Relaxed point defects in HfSe2S (P21/m)

Each is one defect in a periodic cell, named by the atoms that it adds and removes. Nearby atoms may have rearranged, and its site needn't be the most stable one. Unless it was free, the lattice is the bulk crystal's, which may come from another functional.

Hf in place of one S atom (Hf13S11Se24, charge -2), loosely relaxed in r2SCAN+rVV10:
48
Lattice="4.0125 0 9.2464 10.5045 0 -0.0071 0 11.0134 0" pbc="T T T"
Se 4.829 2.681 1.549
Se 7.487 2.928 1.525
Se 7.536 9.912 1.518
Se 9.897 2.845 1.617
Se 1.813 6.446 1.593
Se 7.099 6.417 1.592
Se 9.929 10.008 1.607
Se 4.868 10.223 1.6
Se 4.701 6.435 1.674
Se 9.931 6.427 1.717
Se 2.038 2.657 1.965
Se 2.103 10.225 2.118
Hf 6.53 0.908 2.842
Hf 10.991 0.923 3.211
Hf 5.921 4.513 3.222
Hf 5.97 8.324 3.23
Hf 3.723 0.998 3.291
Hf 11.159 4.547 3.289
Hf 11.17 8.315 3.309
S 3.247 4.597 4.237
S 3.278 8.23 4.249
S 8.623 0.931 4.268
S 8.495 4.556 4.264
S 8.512 8.273 4.255
S 5.634 2.524 4.81
S 5.806 10.245 4.894
S 5.907 6.411 5.029
S 11.168 2.726 5.123
S 11.135 6.424 5.085
S 11.141 10.124 5.133
Hf 3.2 2.709 6.049
Hf 3.279 6.416 6.017
Hf 8.509 6.42 6.022
Hf 3.195 10.118 6.014
Hf 8.549 10.109 6.036
Hf 8.635 2.742 6.05
Se 4.466 0.902 7.633
Se 7.318 0.928 7.649
Se 4.526 4.561 7.612
Se 4.497 8.304 7.602
Se 9.735 8.279 7.648
Se 9.748 0.911 7.714
Se 12.552 0.896 7.718
Se 7.308 4.541 7.669
Se 9.768 4.609 7.666
Se 12.575 4.596 7.699
Se 12.573 8.229 7.684
Se 7.297 8.273 7.67

Hf in place of one S atom (Hf13S11Se24, charge +3, atomic moments summing to 0.5 μB), loosely relaxed in r2SCAN+rVV10:
48
Lattice="4.0125 0 9.2464 10.5045 0 -0.0071 0 11.0134 0" pbc="T T T"
Se 7.127 2.842 1.444
Se 1.894 10.157 1.382
Se 4.794 10.175 1.382
Se 1.842 2.767 1.581
Se 9.924 2.88 1.575
Se 7.156 6.418 1.579
Se 1.871 6.468 1.588
Se 4.754 6.467 1.604
Se 9.974 6.455 1.634
Se 7.213 10.044 1.619
Se 9.976 10.083 1.631
Se 4.715 2.761 1.693
Hf 6.231 1.027 3.166
Hf 10.974 1.033 3.175
Hf 5.991 8.229 3.236
Hf 5.958 4.621 3.257
Hf 11.193 4.628 3.258
Hf 11.183 8.243 3.251
Hf 3.329 10.442 3.476
S 8.582 0.91 4.204
S 3.316 4.575 4.181
S 8.567 4.602 4.188
S 3.335 8.127 4.165
S 8.564 8.337 4.226
S 5.605 10.229 4.924
S 11.607 10.251 4.914
S 5.921 2.737 5.02
S 11.233 2.749 5.026
S 5.946 6.451 5.066
S 11.194 6.463 5.07
Hf 3.294 2.777 5.991
Hf 8.556 2.799 6.005
Hf 3.302 6.354 6.041
Hf 8.554 6.434 5.99
Hf 8.466 10.11 6.053
Hf 3.305 10.015 6.378
Se 9.814 0.915 7.515
Se 4.562 0.988 7.585
Se 4.526 4.54 7.62
Se 9.776 4.619 7.618
Se 9.797 8.316 7.561
Se 7.387 0.947 7.72
Se 12.622 4.524 7.659
Se 7.372 4.597 7.672
Se 4.558 8.114 7.726
Se 7.36 8.26 7.691
Se 12.633 0.953 7.786
Se 12.603 8.113 7.8

Hf in place of one S atom (Hf13S11Se24, charge +1, atomic moments summing to 0.7 μB), loosely relaxed in r2SCAN+rVV10:
48
Lattice="4.0125 0 9.2464 10.5045 0 -0.0071 0 11.0134 0" pbc="T T T"
Se 4.765 2.698 1.503
Se 7.337 9.928 1.522
Se 4.741 10.104 1.516
Se 7.405 2.935 1.555
Se 1.795 6.42 1.588
Se 7.064 6.427 1.642
Se 10.034 2.753 1.676
Se 4.664 6.409 1.673
Se 9.903 6.432 1.707
Se 2.015 10.091 1.72
Se 10.044 10.147 1.687
Se 2.06 2.714 1.79
Hf 6.668 0.94 2.95
Hf 3.849 0.894 3.193
Hf 5.86 4.563 3.27
Hf 11.168 4.592 3.295
Hf 5.858 8.256 3.295
Hf 11.16 8.251 3.305
Hf 11.199 0.939 3.376
S 3.241 4.614 4.223
S 3.241 8.245 4.224
S 8.728 0.938 4.34
S 8.489 4.547 4.28
S 8.489 8.303 4.262
S 5.547 2.493 4.769
S 5.598 10.325 4.791
S 11.203 2.791 5.15
S 5.883 6.405 5.073
S 11.127 6.426 5.099
S 11.198 10.074 5.132
Hf 3.189 2.746 6.043
Hf 3.272 6.42 6.027
Hf 8.526 6.428 6.025
Hf 3.192 10.104 6.044
Hf 8.705 2.786 6.104
Hf 8.669 10.081 6.082
Se 7.316 0.926 7.539
Se 4.525 4.56 7.598
Se 4.514 8.301 7.602
Se 4.431 0.928 7.659
Se 12.523 0.91 7.657
Se 7.351 4.552 7.69
Se 9.782 4.649 7.7
Se 12.611 4.59 7.724
Se 9.77 8.237 7.684
Se 12.593 8.233 7.707
Se 7.331 8.291 7.667
Se 9.734 0.92 7.81

Hf in place of one S atom (Hf13S11Se24, charge +5, atomic moments summing to 0.7 μB), relaxed in r2SCAN+rVV10:
48
Lattice="4.0125 0 9.2464 10.5045 0 -0.0071 0 11.0134 0" pbc="T T T"
Se 1.872 10.093 1.262
Se 4.842 10.123 1.266
Se 7.061 2.832 1.403
Se 1.807 2.743 1.551
Se 9.879 2.923 1.587
Se 1.864 6.417 1.572
Se 4.761 6.417 1.589
Se 7.163 6.386 1.58
Se 9.967 6.451 1.632
Se 7.203 10.022 1.632
Se 10.006 10.077 1.615
Se 4.653 2.723 1.77
Hf 6.289 1.043 3.173
Hf 10.893 1.077 3.15
Hf 6.002 8.167 3.22
Hf 11.185 8.193 3.224
Hf 5.951 4.609 3.28
Hf 11.193 4.629 3.276
Hf 3.351 10.309 3.378
S 3.329 8.06 4.093
S 8.583 0.916 4.219
S 3.313 4.572 4.217
S 8.568 4.6 4.202
S 8.564 8.355 4.23
S 11.725 10.342 4.825
S 5.484 10.285 4.854
S 5.911 2.734 5.046
S 11.275 2.744 5.035
S 5.943 6.455 5.082
S 11.202 6.478 5.081
Hf 8.551 2.815 6.032
Hf 8.558 6.433 5.993
Hf 3.29 2.886 6.115
Hf 3.301 6.365 6.064
Hf 8.484 10.095 6.091
Hf 3.291 10.038 6.419
Se 9.831 0.919 7.503
Se 4.568 1.01 7.575
Se 9.784 4.632 7.616
Se 9.824 8.314 7.551
Se 7.392 0.935 7.725
Se 4.537 4.607 7.686
Se 7.385 4.606 7.705
Se 12.616 4.596 7.742
Se 4.578 8.142 7.685
Se 7.385 8.262 7.719
Se 12.626 0.973 7.83
Se 12.615 8.146 7.828

Hf in place of one S atom (Hf13S11Se24, charge -1, atomic moments summing to 0.7 μB), loosely relaxed in r2SCAN+rVV10:
48
Lattice="4.0125 0 9.2464 10.5045 0 -0.0071 0 11.0134 0" pbc="T T T"
Se 4.762 2.741 1.523
Se 7.391 2.922 1.544
Se 7.571 9.903 1.527
Se 7.09 6.414 1.596
Se 1.809 6.467 1.589
Se 9.973 10.015 1.612
Se 4.903 10.249 1.576
Se 9.949 2.764 1.653
Se 4.691 6.446 1.674
Se 9.925 6.415 1.714
Se 1.998 2.729 1.774
Se 2.143 10.239 2.149
Hf 6.546 0.873 2.872
Hf 3.756 1.05 3.247
Hf 5.965 8.319 3.228
Hf 11.043 0.89 3.276
Hf 5.888 4.556 3.258
Hf 11.16 4.57 3.284
Hf 11.172 8.308 3.312
S 3.24 4.579 4.225
S 3.273 8.213 4.248
S 8.639 0.914 4.29
S 8.494 4.552 4.26
S 8.51 8.269 4.255
S 5.614 2.523 4.802
S 5.786 10.244 4.888
S 5.899 6.423 5.046
S 11.181 2.744 5.115
S 11.133 6.42 5.087
S 11.135 10.099 5.161
Hf 3.272 6.411 6.02
Hf 8.507 6.421 6.023
Hf 3.18 10.111 6.001
Hf 3.188 2.71 6.054
Hf 8.65 2.752 6.056
Hf 8.554 10.085 6.061
Se 4.466 0.894 7.599
Se 7.328 0.933 7.648
Se 4.511 4.549 7.61
Se 4.493 8.306 7.596
Se 9.752 0.904 7.708
Se 12.56 0.895 7.735
Se 7.317 4.544 7.663
Se 9.758 4.615 7.675
Se 12.579 4.59 7.701
Se 12.58 8.23 7.68
Se 7.3 8.262 7.693
Se 9.732 8.254 7.667

Se in place of one Hf atom (Hf11S12Se25, charge +2), loosely relaxed in r2SCAN+rVV10:
48
Lattice="4.0125 0 9.2464 10.5045 0 -0.0071 0 11.0134 0" pbc="T T T"
Se 1.785 6.367 1.324
Se 1.865 3.365 1.365
Se 1.875 9.541 1.366
Se 7.08 6.423 1.502
Se 7.098 10.073 1.543
Se 4.722 2.785 1.568
Se 7.104 2.775 1.558
Se 10.115 2.878 1.591
Se 10.104 10.05 1.636
Se 4.704 10.066 1.584
Se 4.7 6.432 1.655
Se 9.984 6.43 1.682
Hf 5.835 0.915 3.168
Hf 5.946 4.593 3.239
Hf 5.948 8.263 3.232
Hf 11.188 4.579 3.427
Hf 11.212 8.238 3.37
Se 10.786 0.882 3.542
S 3.347 0.927 4.156
S 8.563 0.922 4.228
S 3.296 4.586 4.183
S 8.582 4.573 4.196
S 3.289 8.257 4.183
S 8.582 8.273 4.175
S 5.983 2.73 5.021
S 5.953 6.428 5.033
S 5.979 10.116 5.027
S 11.205 6.435 5.125
S 11.159 10.125 5.123
S 11.161 2.717 5.158
Hf 3.362 2.719 5.965
Hf 3.32 6.42 5.981
Hf 8.557 6.436 5.967
Hf 8.537 10.041 6.049
Hf 3.365 10.139 5.951
Hf 8.555 2.788 6.063
Se 12.658 0.92 7.625
Se 4.535 4.591 7.574
Se 7.368 4.63 7.635
Se 9.774 4.621 7.644
Se 12.642 4.557 7.648
Se 4.537 8.249 7.551
Se 9.775 8.232 7.648
Se 12.646 8.302 7.646
Se 4.546 0.919 7.664
Se 7.362 0.913 7.653
Se 9.756 0.895 7.67
Se 7.37 8.233 7.658

Se in place of one Hf atom (Hf11S12Se25, charge -2), loosely relaxed in r2SCAN+rVV10:
48
Lattice="4.0125 0 9.2464 10.5045 0 -0.0071 0 11.0134 0" pbc="T T T"
Se 9.752 3.343 1.328
Se 2.106 9.496 1.263
Se 1.476 2.563 1.611
Se 7.099 2.677 1.6
Se 1.835 6.126 1.581
Se 7.141 6.357 1.581
Se 4.738 6.484 1.606
Se 10.032 6.711 1.605
Se 4.788 10.16 1.605
Se 10.391 10.267 1.617
Se 4.658 2.797 1.667
Se 7.227 10.053 1.653
Se 11.196 0.897 3.222
Hf 5.917 4.57 3.241
Hf 5.984 8.277 3.238
Hf 5.941 0.921 3.337
Hf 11.068 4.558 3.298
Hf 11.338 8.292 3.286
S 3.318 4.575 4.167
S 8.536 4.593 4.194
S 3.356 8.266 4.176
S 8.588 8.277 4.177
S 3.524 0.917 4.287
S 8.351 0.92 4.303
S 5.948 6.426 5.032
S 5.952 2.832 5.109
S 11.215 2.798 5.093
S 11.198 6.433 5.057
S 5.937 10.021 5.101
S 11.177 10.053 5.097
Hf 3.314 6.42 5.946
Hf 8.55 2.739 5.995
Hf 3.354 2.755 5.976
Hf 8.584 6.439 5.962
Hf 3.333 10.118 5.984
Hf 8.532 10.101 5.988
Se 4.564 0.891 7.645
Se 9.784 0.894 7.592
Se 4.526 4.579 7.606
Se 9.78 4.572 7.635
Se 12.632 4.649 7.591
Se 4.509 8.191 7.616
Se 7.353 8.24 7.578
Se 12.614 8.294 7.617
Se 12.67 0.963 7.68
Se 7.383 4.647 7.656
Se 9.754 8.239 7.672
Se 7.391 0.949 7.774

Se in place of one Hf atom (Hf11S12Se25, charge +1, atomic moments summing to 0.7 μB), loosely relaxed in r2SCAN+rVV10:
48
Lattice="4.0125 0 9.2464 10.5045 0 -0.0071 0 11.0134 0" pbc="T T T"
Se 1.85 3.022 1.42
Se 1.844 9.85 1.409
Se 1.87 6.431 1.5
Se 7.079 10.101 1.544
Se 10.024 2.739 1.625
Se 4.696 2.757 1.623
Se 7.097 2.78 1.55
Se 4.731 6.417 1.639
Se 7.121 6.438 1.558
Se 10.004 6.417 1.628
Se 10.007 10.09 1.648
Se 4.68 10.086 1.651
Hf 5.856 0.927 3.225
Hf 5.953 4.59 3.256
Hf 11.217 4.582 3.297
Hf 5.952 8.263 3.251
Hf 11.228 8.252 3.293
Se 10.703 0.898 3.411
S 3.396 0.924 4.19
S 3.32 4.584 4.185
S 8.58 4.579 4.179
S 3.314 8.266 4.181
S 8.574 8.267 4.183
S 8.486 0.922 4.254
S 5.954 6.428 5.048
S 5.988 10.1 5.046
S 11.155 2.734 5.077
S 5.988 2.756 5.051
S 11.213 6.423 5.064
S 11.157 10.102 5.075
Hf 3.36 10.141 5.949
Hf 3.363 2.714 5.955
Hf 8.57 2.796 6.041
Hf 3.322 6.429 5.974
Hf 8.563 6.42 5.959
Hf 8.563 10.05 6.041
Se 7.372 0.924 7.633
Se 12.646 0.923 7.602
Se 4.532 4.589 7.598
Se 9.789 4.616 7.632
Se 12.636 4.563 7.616
Se 9.796 8.226 7.615
Se 4.544 8.254 7.568
Se 12.65 8.294 7.645
Se 4.539 0.916 7.673
Se 9.769 0.914 7.664
Se 7.381 4.612 7.655
Se 7.389 8.24 7.67

Se in place of one Hf atom (Hf11S12Se25, charge -1, atomic moments summing to 0.7 μB), relaxed in r2SCAN+rVV10:
48
Lattice="4.0125 0 9.2464 10.5045 0 -0.0071 0 11.0134 0" pbc="T T T"
Se 1.982 9.699 1.322
Se 9.884 3.141 1.379
Se 7.141 2.675 1.627
Se 4.712 2.802 1.627
Se 1.861 6.219 1.575
Se 7.135 6.366 1.581
Se 4.737 6.478 1.623
Se 10.009 6.619 1.614
Se 7.168 10.049 1.602
Se 4.736 10.156 1.645
Se 1.687 2.582 1.664
Se 10.19 10.245 1.678
Hf 5.939 4.576 3.247
Hf 11.132 4.568 3.243
Hf 5.966 8.276 3.244
Hf 11.284 8.286 3.237
Hf 5.942 0.918 3.303
Se 11.178 0.92 3.385
S 3.317 4.577 4.176
S 8.558 4.584 4.176
S 3.336 8.269 4.173
S 8.583 8.274 4.182
S 3.485 0.923 4.262
S 8.393 0.91 4.27
S 5.949 6.427 5.036
S 11.2 6.431 5.029
S 5.952 2.804 5.09
S 11.211 2.759 5.083
S 5.939 10.047 5.089
S 11.19 10.097 5.081
Hf 3.315 6.428 5.946
Hf 3.365 2.749 5.984
Hf 8.534 2.741 5.984
Hf 8.572 6.424 5.953
Hf 3.345 10.117 5.98
Hf 8.514 10.099 5.991
Se 4.556 0.899 7.647
Se 9.772 0.898 7.594
Se 4.538 4.595 7.597
Se 9.795 4.568 7.591
Se 12.643 4.633 7.616
Se 4.505 8.22 7.619
Se 7.359 8.246 7.611
Se 9.76 8.238 7.629
Se 12.609 8.288 7.602
Se 7.378 0.948 7.733
Se 12.664 0.946 7.663
Se 7.395 4.626 7.663

S in place of one Hf atom (Hf11S13Se24, charge +2), loosely relaxed in r2SCAN+rVV10:
48
Lattice="4.0125 0 9.2464 10.5045 0 -0.0071 0 11.0134 0" pbc="T T T"
Se 1.79 6.284 1.315
Se 1.833 3.335 1.375
Se 1.854 9.66 1.393
Se 7.093 2.754 1.548
Se 7.084 6.402 1.506
Se 4.714 2.798 1.566
Se 10.099 2.911 1.592
Se 4.7 10.062 1.574
Se 7.098 10.07 1.551
Se 4.705 6.427 1.655
Se 9.991 6.404 1.652
Se 10.097 10.131 1.712
Hf 5.798 0.912 3.169
Hf 5.951 4.583 3.243
Hf 5.95 8.257 3.225
Hf 11.227 8.2 3.304
Hf 11.186 4.53 3.454
S 10.673 0.756 3.66
S 3.353 0.928 4.142
S 8.637 0.928 4.233
S 3.302 4.577 4.182
S 8.588 4.567 4.197
S 3.293 8.259 4.17
S 8.592 8.266 4.171
S 6.012 2.712 5.016
S 5.956 6.424 5.032
S 5.991 10.114 5.023
S 11.209 6.443 5.11
S 11.151 10.149 5.075
S 11.175 2.693 5.175
Hf 3.395 10.157 5.928
Hf 3.362 2.712 5.958
Hf 3.317 6.419 5.974
Hf 8.56 6.428 5.963
Hf 8.596 2.796 6.076
Hf 8.528 10.031 6.054
Se 7.373 0.925 7.64
Se 12.669 0.92 7.613
Se 4.543 4.579 7.557
Se 7.377 4.63 7.642
Se 4.51 8.238 7.577
Se 7.349 8.239 7.644
Se 12.616 8.339 7.589
Se 4.556 0.912 7.666
Se 9.767 0.874 7.679
Se 9.784 4.623 7.657
Se 12.654 4.567 7.654
Se 9.757 8.218 7.663

S in place of one Hf atom (Hf11S13Se24, charge -2), loosely relaxed in r2SCAN+rVV10:
48
Lattice="4.0125 0 9.2464 10.5045 0 -0.0071 0 11.0134 0" pbc="T T T"
Se 9.826 3.22 1.306
Se 1.997 9.691 1.286
Se 7.141 2.676 1.627
Se 1.844 6.205 1.582
Se 7.134 6.366 1.559
Se 4.732 6.473 1.613
Se 10.008 6.65 1.649
Se 7.207 10.035 1.614
Se 4.727 10.146 1.644
Se 1.542 2.506 1.747
Se 4.68 2.791 1.658
Se 10.248 10.313 1.747
Hf 11.104 4.548 3.22
Hf 5.934 4.57 3.228
Hf 5.972 8.28 3.226
Hf 11.288 8.354 3.23
Hf 5.951 0.904 3.306
S 11.223 0.988 3.605
S 3.316 4.569 4.165
S 8.564 4.571 4.176
S 3.327 8.28 4.166
S 8.584 8.277 4.18
S 3.563 0.911 4.277
S 8.351 0.911 4.275
S 5.951 6.424 5.02
S 11.2 6.431 5.005
S 11.26 2.652 5.057
S 5.96 2.826 5.088
S 5.945 10.012 5.093
S 11.165 10.179 5.085
Hf 3.312 6.427 5.923
Hf 8.579 6.429 5.937
Hf 3.406 2.734 5.973
Hf 8.503 2.717 5.977
Hf 3.368 10.124 5.98
Hf 8.508 10.106 5.981
Se 9.757 0.902 7.601
Se 4.539 4.607 7.587
Se 7.389 4.625 7.643
Se 9.797 4.557 7.566
Se 12.635 4.612 7.564
Se 4.514 8.205 7.601
Se 7.361 8.229 7.602
Se 9.768 8.243 7.612
Se 12.615 8.282 7.596
Se 4.571 0.895 7.674
Se 7.364 0.94 7.743
Se 12.681 0.944 7.654

S in place of one Hf atom (Hf11S13Se24, charge +1, atomic moments summing to 0.7 μB), loosely relaxed in r2SCAN+rVV10:
48
Lattice="4.0125 0 9.2464 10.5045 0 -0.0071 0 11.0134 0" pbc="T T T"
Se 1.822 2.975 1.432
Se 1.82 9.867 1.419
Se 7.094 2.766 1.541
Se 1.881 6.374 1.525
Se 7.077 10.1 1.546
Se 4.695 2.773 1.617
Se 4.743 6.418 1.628
Se 7.135 6.434 1.571
Se 10.013 6.405 1.61
Se 4.676 10.081 1.637
Se 10.029 2.684 1.693
Se 10.022 10.156 1.724
Hf 5.828 0.924 3.202
Hf 5.955 8.261 3.244
Hf 11.211 4.546 3.315
Hf 5.96 4.586 3.253
Hf 11.24 8.225 3.258
S 10.559 0.818 3.492
S 3.383 0.935 4.161
S 8.558 0.927 4.243
S 3.329 4.579 4.185
S 8.583 4.579 4.182
S 3.319 8.268 4.171
S 8.577 8.26 4.182
S 6.015 2.735 5.035
S 5.954 6.425 5.045
S 5.999 10.111 5.032
S 11.138 10.115 5.041
S 11.164 2.736 5.095
S 11.214 6.428 5.06
Hf 3.357 2.714 5.949
Hf 3.37 10.16 5.918
Hf 3.321 6.432 5.966
Hf 8.566 6.417 5.96
Hf 8.57 10.038 6.045
Hf 8.614 2.812 6.053
Se 7.381 0.933 7.603
Se 12.65 0.923 7.584
Se 4.541 4.575 7.591
Se 9.797 4.622 7.649
Se 12.648 4.574 7.621
Se 4.522 8.249 7.577
Se 9.78 8.212 7.636
Se 12.629 8.327 7.598
Se 4.542 0.907 7.67
Se 9.777 0.897 7.678
Se 7.388 4.614 7.662
Se 7.371 8.247 7.652

S in place of one Hf atom (Hf11S13Se24, charge -1, atomic moments summing to 0.7 μB), loosely relaxed in r2SCAN+rVV10:
48
Lattice="4.0125 0 9.2464 10.5045 0 -0.0071 0 11.0134 0" pbc="T T T"
Se 1.941 9.777 1.35
Se 9.895 3.138 1.363
Se 7.14 2.686 1.622
Se 4.708 2.791 1.632
Se 1.851 6.246 1.558
Se 7.127 6.37 1.554
Se 4.729 6.469 1.619
Se 9.997 6.623 1.628
Se 7.177 10.044 1.597
Se 4.735 10.14 1.648
Se 1.647 2.528 1.748
Se 10.167 10.298 1.761
Hf 5.938 4.578 3.233
Hf 11.129 4.576 3.207
Hf 5.965 8.271 3.235
Hf 11.264 8.327 3.227
Hf 5.955 0.911 3.291
S 11.255 0.969 3.573
S 3.309 4.568 4.17
S 8.564 4.575 4.169
S 3.325 8.278 4.17
S 8.583 8.276 4.183
S 3.522 0.913 4.265
S 8.392 0.908 4.255
S 11.215 2.649 5.031
S 5.949 6.424 5.03
S 11.199 6.428 5.01
S 5.953 2.808 5.08
S 5.944 10.037 5.085
S 11.2 10.164 5.078
Hf 3.313 6.428 5.933
Hf 8.571 6.423 5.944
Hf 3.395 2.734 5.976
Hf 8.503 2.718 5.97
Hf 3.359 10.12 5.986
Hf 8.508 10.106 5.983
Se 9.756 0.895 7.602
Se 9.802 4.546 7.555
Se 4.538 4.597 7.587
Se 12.639 4.61 7.593
Se 4.508 8.217 7.608
Se 7.366 8.248 7.622
Se 9.767 8.236 7.607
Se 12.613 8.285 7.601
Se 4.559 0.898 7.672
Se 7.366 0.943 7.728
Se 12.671 0.948 7.656
Se 7.401 4.618 7.654
